Relaxed structures from a DFT study of the gas-phase oxidative addition MoI4 + HCl → MoHClI4

They can include metastable forms and fragments. Learned potentials proposed many of the starting structures.

A free molecule (1 Cl, 1 H, 4 I and 1 Mo atoms, singlet), relaxed in ωB97X-D3(BJ):
7
pbc="F F F"
Mo -0.13 -0.195 0.071
Cl -1.75 -0.993 1.438
H 1.075 0.889 0.217
I 0.795 1.257 -1.983
I 1.845 -1.426 1.025
I -0.997 -1.656 -1.859
I -0.837 2.124 1.091
